Relaxed structures from a DFT study of Sb on Si's site at the Frank partial of interstitial type in Si (Fd-3m)

They can include metastable forms and reference structures, such as a clean host or a free molecule. Learned potentials proposed many of the starting structures, and made any amorphous part.

The defect in the dipole's cell (SbSi623, net moment 1 μB), relaxed in r2SCAN:
624
Lattice="20.0514 -20.3168 -0.0005 20.2121 20.3168 -0.0013 0 0 15.3992" pbc="T T T"
Si 25.355 -12.394 0.02
Si 18.64 -9.759 0.018
Si 14.121 -9.138 0.002
Si 20.889 -9.017 0.039
Si 14.137 -6.751 0.042
Si 25.555 6.785 0.041
Si 18.802 9.022 0.039
Si 25.59 9.178 0.001
Si 21.052 9.77 0.017
Si 14.339 12.4 0.02
Si 25.37 -10.052 0.059
Si 27.655 -9.524 0.103
Si 27.652 -7.143 0.119
Si 20.91 -6.668 0.079
Si 29.919 -6.569 0.132
Si 23.188 -5.991 0.1
Si 16.369 -5.888 0.067
Si 23.219 -3.621 0.14
Si 16.381 -3.51 0.118
Si 11.802 -2.803 0.12
Si 18.657 -2.736 0.129
Si 21.027 2.746 0.128
Sb 27.955 2.755 0.11
Si 23.301 3.532 0.117
Si 16.449 3.607 0.14
Si 23.324 5.911 0.066
Si 16.495 5.983 0.1
Si 9.776 6.562 0.132
Si 18.774 6.671 0.079
Si 12.041 7.143 0.119
Si 12.039 9.524 0.103
Si 14.323 10.057 0.059
Si 29.94 -4.176 0.177
Si 25.505 -2.935 0.168
Si 18.705 -0.365 0.193
Si 20.978 0.375 0.193
Si 14.164 2.898 0.168
Si 9.757 4.166 0.177
Si 25.449 -0.527 0.285
Si 14.174 0.479 0.281
Si 11.915 -0.29 0.425
Si 27.737 0.028 0.455
Si 8.302 -1.337 1.472
Si 31.371 1.353 1.469
Si 6.014 -1.135 1.596
Si 33.663 1.151 1.599
Si 19.744 -19.146 1.749
Si 35.844 -1.943 1.737
Si 33.733 -1.112 1.655
Si 5.953 1.126 1.654
Si 3.843 1.956 1.738
Si 37.809 1.982 1.731
Si 22.089 18.349 1.73
Si 19.942 19.159 1.748
Si 17.558 -15.993 1.834
Si 6.394 -4.768 1.839
Si 8.511 -3.632 1.839
Si 33.324 4.797 1.844
Si 22.136 16.007 1.833
Si 24.116 -16.061 1.868
Si 19.753 -15.203 1.853
Si 26.44 -13.252 1.944
Si 13.076 -13.193 1.868
Si 19.748 -12.871 1.897
Si 15.26 -12.221 1.888
Si 21.983 -12.147 1.919
Si 15.267 -9.863 1.925
Si 10.808 -9.556 1.89
Si 17.496 -9.014 1.947
Si 10.864 -7.183 1.887
Si 33.332 -4.733 1.897
Si 35.627 -4.244 1.868
Si 31.217 3.655 1.857
Si 6.361 4.74 1.897
Si 28.838 7.228 1.889
Si 22.201 9.031 1.945
Si 28.894 9.602 1.89
Si 24.43 9.886 1.923
Si 17.71 12.155 1.918
Si 24.441 12.245 1.885
Si 19.945 12.883 1.896
Si 26.625 13.223 1.864
Si 13.253 13.258 1.945
Si 19.941 15.215 1.852
Si 28.739 -10.442 2.032
Si 22.004 -9.812 1.961
Si 24.28 -9.19 1.986
Si 31.003 -7.499 2.042
Si 24.3 -6.829 2.023
Si 17.513 -6.653 1.988
Si 26.581 -6.217 2.049
Si 12.979 -6.015 1.97
Si 19.775 -5.884 2.008
Si 12.97 -3.584 2.035
Si 19.915 5.894 2.007
Si 26.716 6.066 1.974
Si 13.108 6.21 2.048
Si 22.177 6.668 1.988
Si 15.388 6.829 2.022
Si 8.693 7.496 2.042
Si 15.412 9.192 1.985
Si 17.688 9.82 1.96
Si 10.956 10.44 2.032
Si 26.612 -3.813 2.089
Si 19.804 -3.521 2.05
Si 28.899 -3.201 2.15
Si 22.091 -2.797 2.07
Si 15.228 -2.728 2.05
Si 22.108 -0.42 2.128
Si 17.568 0.425 2.126
Si 24.426 2.731 2.059
Si 17.592 2.801 2.068
Si 10.791 3.159 2.136
Si 19.879 3.53 2.05
Si 13.069 3.803 2.083
Si 15.303 -0.335 2.178
Si 24.371 0.335 2.19
Si 26.645 3.647 2.157
Si 10.878 0.722 2.425
Si 28.823 -0.784 2.478
Si 8.827 -0.066 3.334
Si 30.868 0.075 3.335
Si 5.038 -1.927 3.543
Si 34.647 1.945 3.544
Si 32.539 -1.59 3.577
Si 2.883 -1.159 3.646
Si 36.802 1.173 3.644
Si 7.153 1.597 3.574
Si 20.757 -18.343 3.678
Si 36.843 -1.141 3.662
Si 2.844 1.154 3.662
Si 18.929 18.355 3.677
Si 20.829 -16 3.773
Si 23.046 -15.263 3.796
Si 16.47 -15.222 3.768
Si 23.075 -12.95 3.841
Si 16.425 -12.9 3.808
Si 18.639 -12.096 3.826
Si 11.952 -10.22 3.815
Si 9.713 -6.532 3.801
Si 5.189 -4.217 3.754
Si 9.735 -4.145 3.788
Si 32.248 -3.876 3.819
Si 7.444 3.882 3.818
Si 29.957 4.179 3.784
Si 34.516 4.236 3.761
Si 29.986 6.566 3.8
Si 32.115 7.733 3.794
Si 27.746 10.254 3.816
Si 21.058 12.111 3.824
Si 27.796 12.617 3.794
Si 23.272 12.918 3.806
Si 16.618 12.959 3.84
Si 23.233 15.241 3.764
Si 16.646 15.273 3.796
Si 18.863 16.012 3.773
Si 25.355 -12.395 3.87
Si 25.37 -10.053 3.909
Si 18.643 -9.756 3.868
Si 14.11 -9.153 3.852
Si 20.892 -9.011 3.889
Si 14.131 -6.762 3.892
Si 20.916 -6.661 3.93
Si 16.365 -5.894 3.917
Si 23.327 5.909 3.916
Si 16.495 5.982 3.95
Si 18.774 6.671 3.929
Si 25.558 6.792 3.898
Si 18.802 9.022 3.888
Si 25.588 9.184 3.854
Si 21.051 9.77 3.867
Si 14.323 10.057 3.908
Si 14.339 12.4 3.87
Si 27.655 -9.525 3.954
Si 27.653 -7.145 3.972
Si 29.92 -6.574 3.987
Si 23.195 -5.977 3.951
Si 29.94 -4.183 4.04
Si 23.235 -3.602 3.992
Si 16.378 -3.515 3.968
Si 25.522 -2.899 4.021
Si 11.801 -2.804 3.97
Si 18.655 -2.738 3.98
Si 18.703 -0.367 4.044
Si 20.975 0.374 4.046
Si 21.021 2.746 3.983
Si 27.9 2.814 3.998
Si 14.164 2.898 4.018
Si 23.293 3.528 3.98
Si 16.449 3.607 3.99
Si 9.757 4.166 4.026
Si 9.776 6.562 3.982
Si 12.041 7.143 3.97
Si 12.039 9.524 3.954
Si 25.508 -0.479 4.137
Si 14.174 0.478 4.13
Si 11.915 -0.29 4.275
Si 27.766 0.289 4.285
Si 8.302 -1.336 5.321
Si 31.383 1.352 5.325
Si 6.014 -1.135 5.446
Si 33.672 1.15 5.448
Si 33.736 -1.112 5.507
Si 5.953 1.126 5.504
Si 19.743 -19.146 5.598
Si 35.846 -1.944 5.588
Si 3.842 1.956 5.588
Si 37.808 1.982 5.58
Si 22.089 18.349 5.58
Si 19.941 19.159 5.598
Si 24.117 -16.062 5.718
Si 17.561 -15.992 5.687
Si 19.755 -15.202 5.704
Si 13.071 -13.2 5.715
Si 19.749 -12.87 5.747
Si 15.255 -12.225 5.736
Si 10.806 -9.564 5.739
Si 10.861 -7.188 5.736
Si 6.393 -4.767 5.689
Si 33.332 -4.732 5.747
Si 35.627 -4.245 5.718
Si 8.51 -3.631 5.689
Si 31.181 3.651 5.683
Si 6.361 4.739 5.747
Si 33.299 4.79 5.686
Si 28.834 7.216 5.734
Si 28.893 9.593 5.738
Si 24.44 12.247 5.735
Si 19.945 12.883 5.745
Si 26.623 13.224 5.714
Si 19.941 15.215 5.702
Si 22.135 16.007 5.683
Si 26.44 -13.252 5.794
Si 21.985 -12.145 5.769
Si 15.265 -9.866 5.774
Si 22.006 -9.81 5.811
Si 24.282 -9.185 5.836
Si 17.495 -9.015 5.796
Si 17.513 -6.654 5.838
Si 12.977 -6.02 5.82
Si 26.721 6.041 5.819
Si 22.178 6.668 5.838
Si 22.2 9.031 5.795
Si 15.412 9.192 5.835
Si 17.688 9.82 5.81
Si 24.428 9.889 5.774
Si 17.71 12.155 5.768
Si 13.254 13.258 5.795
Si 28.74 -10.442 5.882
Si 31.004 -7.5 5.896
Si 24.304 -6.822 5.872
Si 26.585 -6.207 5.898
Si 19.776 -5.883 5.858
Si 26.62 -3.8 5.936
Si 12.968 -3.587 5.885
Si 19.807 -3.52 5.9
Si 22.094 -2.792 5.919
Si 15.226 -2.73 5.9
Si 24.463 2.739 5.901
Si 17.589 2.8 5.919
Si 19.875 3.53 5.903
Si 26.72 3.605 5.896
Si 13.069 3.803 5.933
Si 19.915 5.894 5.857
Si 13.108 6.209 5.897
Si 15.388 6.829 5.871
Si 8.693 7.496 5.892
Si 10.956 10.439 5.884
Si 28.898 -3.157 5.988
Si 22.117 -0.417 5.976
Si 15.302 -0.336 6.028
Si 24.381 0.345 6.031
Si 17.566 0.424 5.976
Si 10.791 3.158 5.986
Si 28.811 -0.717 6.283
Si 10.877 0.722 6.274
Si 8.827 -0.066 7.184
Si 30.86 0.079 7.187
Si 5.037 -1.926 7.393
Si 32.534 -1.585 7.426
Si 7.153 1.597 7.424
Si 34.647 1.944 7.395
Si 20.756 -18.342 7.528
Si 2.882 -1.159 7.496
Si 36.843 -1.141 7.512
Si 2.843 1.154 7.512
Si 36.803 1.173 7.495
Si 18.93 18.355 7.528
Si 20.832 -16 7.623
Si 23.049 -15.263 7.645
Si 16.46 -15.224 7.614
Si 5.188 -4.215 7.604
Si 9.733 -4.146 7.637
Si 29.956 4.171 7.631
Si 34.502 4.235 7.6
Si 29.984 6.561 7.648
Si 32.113 7.73 7.643
Si 27.794 12.614 7.643
Si 23.231 15.243 7.614
Si 16.647 15.273 7.646
Si 18.863 16.012 7.623
Si 16.423 -12.901 7.656
Si 23.076 -12.949 7.69
Si 25.356 -12.393 7.72
Si 18.637 -12.097 7.675
Si 11.952 -10.223 7.665
Si 18.643 -9.756 7.717
Si 14.11 -9.155 7.702
Si 20.892 -9.011 7.738
Si 14.131 -6.763 7.741
Si 9.712 -6.535 7.651
Si 32.248 -3.872 7.668
Si 7.444 3.882 7.669
Si 25.562 6.785 7.739
Si 18.801 9.022 7.738
Si 25.587 9.178 7.7
Si 21.051 9.77 7.716
Si 27.745 10.25 7.663
Si 21.057 12.112 7.674
Si 14.34 12.4 7.72
Si 23.27 12.921 7.655
Si 16.619 12.959 7.69
Si 25.371 -10.05 7.758
Si 27.656 -9.522 7.803
Si 27.653 -7.141 7.819
Si 20.917 -6.66 7.779
Si 29.918 -6.559 7.832
Si 23.197 -5.975 7.8
Si 16.365 -5.894 7.766
Si 23.239 -3.599 7.84
Si 16.379 -3.515 7.818
Si 11.8 -2.806 7.819
Si 18.656 -2.738 7.829
Si 21.031 2.747 7.828
Si 27.894 2.819 7.817
Si 23.308 3.527 7.817
Si 16.446 3.607 7.84
Si 23.33 5.908 7.765
Si 16.494 5.982 7.8
Si 9.776 6.561 7.832
Si 18.773 6.671 7.778
Si 12.041 7.142 7.819
Si 12.04 9.522 7.803
Si 14.324 10.057 7.758
Si 29.936 -4.161 7.878
Si 25.524 -2.892 7.868
Si 18.705 -0.366 7.892
Si 20.979 0.375 7.892
Si 14.162 2.897 7.868
Si 9.757 4.165 7.876
Si 25.513 -0.472 7.981
Si 14.173 0.477 7.98
Si 11.913 -0.291 8.125
Si 27.771 0.301 8.129
Si 8.302 -1.336 9.171
Si 31.384 1.355 9.173
Si 6.014 -1.135 9.296
Si 33.671 1.15 9.299
Si 19.743 -19.146 9.449
Si 35.843 -1.944 9.437
Si 33.733 -1.112 9.356
Si 5.952 1.126 9.354
Si 3.842 1.956 9.437
Si 37.808 1.982 9.431
Si 22.089 18.349 9.431
Si 19.942 19.159 9.448
Si 17.561 -15.992 9.529
Si 6.393 -4.766 9.538
Si 8.509 -3.631 9.539
Si 31.183 3.654 9.53
Si 33.3 4.791 9.534
Si 22.135 16.007 9.534
Si 24.117 -16.062 9.568
Si 19.756 -15.201 9.55
Si 26.44 -13.252 9.644
Si 13.072 -13.199 9.563
Si 19.75 -12.87 9.595
Si 15.256 -12.224 9.585
Si 21.985 -12.144 9.618
Si 15.265 -9.866 9.623
Si 10.806 -9.563 9.589
Si 17.495 -9.015 9.645
Si 10.861 -7.187 9.585
Si 33.333 -4.732 9.595
Si 35.628 -4.245 9.567
Si 6.361 4.739 9.597
Si 28.833 7.218 9.581
Si 22.2 9.031 9.644
Si 28.892 9.595 9.587
Si 24.428 9.891 9.619
Si 17.71 12.155 9.618
Si 24.439 12.248 9.583
Si 19.945 12.883 9.596
Si 26.623 13.225 9.563
Si 13.253 13.259 9.644
Si 19.941 15.215 9.552
Si 28.74 -10.442 9.73
Si 22.006 -9.809 9.66
Si 24.283 -9.185 9.685
Si 31.003 -7.498 9.738
Si 24.304 -6.822 9.721
Si 17.514 -6.653 9.687
Si 26.585 -6.206 9.747
Si 12.977 -6.02 9.67
Si 19.776 -5.883 9.707
Si 12.968 -3.587 9.734
Si 19.807 -3.52 9.749
Si 15.226 -2.73 9.749
Si 24.462 2.74 9.747
Si 19.875 3.53 9.745
Si 26.718 3.606 9.718
Si 19.915 5.894 9.706
Si 26.721 6.044 9.666
Si 13.108 6.209 9.748
Si 22.178 6.668 9.685
Si 15.388 6.829 9.721
Si 8.693 7.496 9.741
Si 15.412 9.192 9.685
Si 17.688 9.82 9.66
Si 10.956 10.441 9.73
Si 26.621 -3.799 9.782
Si 28.899 -3.155 9.837
Si 22.095 -2.792 9.767
Si 22.117 -0.416 9.824
Si 17.567 0.424 9.824
Si 17.59 2.8 9.766
Si 10.79 3.158 9.836
Si 13.069 3.803 9.783
Si 15.302 -0.336 9.877
Si 24.381 0.345 9.875
Si 28.811 -0.714 10.128
Si 10.877 0.722 10.124
Si 8.827 -0.066 11.034
Si 30.86 0.082 11.035
Si 5.038 -1.927 11.243
Si 34.647 1.945 11.246
Si 32.531 -1.586 11.275
Si 2.883 -1.159 11.346
Si 36.802 1.172 11.346
Si 7.153 1.597 11.273
Si 20.756 -18.343 11.378
Si 36.842 -1.141 11.362
Si 2.843 1.154 11.362
Si 34.519 4.238 11.44
Si 18.928 18.355 11.378
Si 20.829 -16 11.472
Si 23.046 -15.263 11.495
Si 16.473 -15.221 11.46
Si 16.426 -12.899 11.504
Si 23.075 -12.95 11.54
Si 18.639 -12.096 11.524
Si 11.952 -10.219 11.515
Si 9.713 -6.532 11.5
Si 5.189 -4.217 11.455
Si 9.734 -4.144 11.487
Si 32.249 -3.874 11.517
Si 7.444 3.882 11.519
Si 29.958 4.181 11.475
Si 29.986 6.569 11.495
Si 32.116 7.735 11.49
Si 25.587 9.188 11.546
Si 27.746 10.256 11.511
Si 21.058 12.111 11.524
Si 27.796 12.618 11.492
Si 23.272 12.918 11.506
Si 16.618 12.959 11.54
Si 23.233 15.24 11.464
Si 16.646 15.273 11.495
Si 18.863 16.012 11.473
Si 25.355 -12.394 11.569
Si 25.37 -10.052 11.607
Si 18.644 -9.755 11.566
Si 14.111 -9.153 11.551
Si 20.893 -9.011 11.588
Si 14.132 -6.761 11.591
Si 20.917 -6.66 11.628
Si 23.196 -5.977 11.649
Si 16.365 -5.893 11.616
Si 27.899 2.813 11.635
Si 23.326 5.91 11.614
Si 16.495 5.982 11.649
Si 18.774 6.671 11.628
Si 25.556 6.797 11.577
Si 18.802 9.022 11.588
Si 21.051 9.77 11.566
Si 14.323 10.057 11.608
Si 14.339 12.4 11.569
Si 27.655 -9.525 11.652
Si 27.652 -7.144 11.667
Si 29.919 -6.57 11.676
Si 29.94 -4.178 11.716
Si 23.237 -3.602 11.689
Si 16.379 -3.514 11.667
Si 25.523 -2.898 11.716
Si 11.801 -2.804 11.669
Si 18.655 -2.738 11.677
Si 18.704 -0.367 11.742
Si 20.977 0.374 11.74
Si 21.022 2.746 11.673
Si 14.164 2.898 11.717
Si 23.294 3.528 11.655
Si 16.449 3.607 11.689
Si 9.757 4.166 11.726
Si 9.776 6.562 11.681
Si 12.041 7.143 11.669
Si 12.039 9.524 11.652
Si 25.507 -0.477 11.825
Si 14.174 0.478 11.83
Si 11.915 -0.29 11.974
Si 27.762 0.292 11.976
Si 8.302 -1.337 13.021
Si 31.381 1.353 13.026
Si 6.015 -1.135 13.146
Si 33.671 1.15 13.15
Si 33.731 -1.113 13.206
Si 5.953 1.126 13.204
Si 19.743 -19.146 13.299
Si 35.842 -1.944 13.288
Si 3.843 1.956 13.287
Si 37.807 1.982 13.281
Si 31.226 3.663 13.346
Si 22.089 18.349 13.28
Si 19.942 19.159 13.298
Si 24.116 -16.061 13.417
Si 17.559 -15.992 13.382
Si 19.754 -15.202 13.402
Si 13.079 -13.188 13.41
Si 19.748 -12.871 13.446
Si 15.262 -12.219 13.433
Si 10.808 -9.555 13.438
Si 10.863 -7.182 13.435
Si 6.394 -4.768 13.389
Si 33.332 -4.733 13.446
Si 35.627 -4.245 13.417
Si 8.511 -3.632 13.389
Si 26.643 3.663 13.448
Si 6.361 4.74 13.447
Si 33.33 4.802 13.374
Si 28.837 7.233 13.425
Si 28.893 9.605 13.434
Si 24.441 12.245 13.435
Si 19.945 12.883 13.446
Si 26.625 13.223 13.414
Si 19.941 15.215 13.402
Si 22.136 16.007 13.383
Si 26.44 -13.252 13.494
Si 21.984 -12.146 13.468
Si 15.268 -9.861 13.473
Si 22.005 -9.811 13.51
Si 24.281 -9.188 13.534
Si 17.497 -9.013 13.494
Si 17.514 -6.652 13.537
Si 12.979 -6.016 13.52
Si 26.714 6.078 13.508
Si 22.177 6.669 13.535
Si 22.201 9.031 13.494
Si 15.412 9.192 13.535
Si 17.688 9.82 13.51
Si 24.43 9.886 13.472
Si 17.71 12.155 13.468
Si 13.253 13.258 13.494
Si 28.739 -10.442 13.58
Si 31.002 -7.498 13.589
Si 24.302 -6.826 13.57
Si 26.584 -6.213 13.595
Si 19.775 -5.884 13.556
Si 26.62 -3.807 13.628
Si 12.97 -3.584 13.584
Si 19.805 -3.521 13.598
Si 22.091 -2.797 13.616
Si 15.228 -2.728 13.599
Si 24.43 2.734 13.589
Si 17.592 2.801 13.617
Si 19.878 3.53 13.597
Si 13.069 3.803 13.633
Si 19.915 5.894 13.556
Si 13.108 6.21 13.597
Si 15.388 6.829 13.571
Si 8.693 7.496 13.591
Si 10.955 10.441 13.581
Si 28.908 -3.189 13.674
Si 22.11 -0.42 13.674
Si 15.303 -0.335 13.727
Si 24.376 0.334 13.719
Si 17.567 0.425 13.674
Si 10.791 3.159 13.686
Si 28.825 -0.765 13.951
Si 10.878 0.722 13.974
Si 8.828 -0.066 14.884
Si 30.853 0.076 14.884
Si 5.038 -1.927 15.093
Si 32.531 -1.587 15.126
Si 7.154 1.597 15.123
Si 34.645 1.943 15.097
Si 20.757 -18.343 15.228
Si 2.883 -1.159 15.195
Si 36.843 -1.141 15.211
Si 2.844 1.154 15.211
Si 36.801 1.173 15.196
Si 18.929 18.355 15.227
Si 20.829 -16 15.322
Si 23.046 -15.263 15.345
Si 16.465 -15.223 15.314
Si 5.189 -4.217 15.304
Si 9.735 -4.145 15.337
Si 34.51 4.234 15.3
Si 30.145 4.31 15.318
Si 30.017 6.653 15.345
Si 32.146 7.774 15.342
Si 27.797 12.615 15.343
Si 23.233 15.241 15.314
Si 16.646 15.273 15.345
Si 18.863 16.012 15.322
Si 16.422 -12.901 15.356
Si 23.074 -12.95 15.39
Si 18.636 -12.099 15.375
Si 11.967 -10.192 15.365
Si 9.714 -6.533 15.351
Si 32.249 -3.875 15.368
Si 7.444 3.882 15.368
Si 27.746 10.251 15.364
Si 21.058 12.111 15.374
Si 23.272 12.918 15.356
Si 16.618 12.959 15.39
